Relaxed structures from a DFT study of a free-standing (101) film of 4 cation layers cut from rutile (P42/mnm) TiO2; bare

They can include metastable forms, forms that only their symmetry keeps from distorting, and reference structures, such as a clean host or a free molecule. Many lattices were held, and may come from another functional. Learned potentials proposed many of the starting structures, and made any amorphous part.

A film (16 O and 8 Ti atoms), relaxed in r2SCAN+rVV10:
24
Lattice="4.5839 0 0 0 5.4515 0 0 0 22.9" pbc="T T F"
O 3.636 0.974 7.011
O 3.278 3.7 7.007
Ti 4.36 2.427 7.813
Ti 2.553 5.151 7.814
O 1.405 1.35 8.451
O 0.925 4.076 8.453
O 3.687 2.559 9.493
O 3.223 5.284 9.494
Ti 2.15 1.439 10.152
Ti 0.178 4.163 10.154
O 0.901 0.234 10.973
O 1.426 2.959 10.975
O 3.194 1.412 11.925
O 3.719 4.137 11.927
Ti 4.441 0.207 12.746
Ti 2.47 2.932 12.748
O 0.933 1.811 13.407
O 1.396 4.538 13.406
O 3.695 0.294 14.447
O 3.215 3.02 14.449
Ti 0.26 1.943 15.087
Ti 2.066 4.67 15.086
O 1.341 0.67 15.893
O 0.984 3.395 15.889
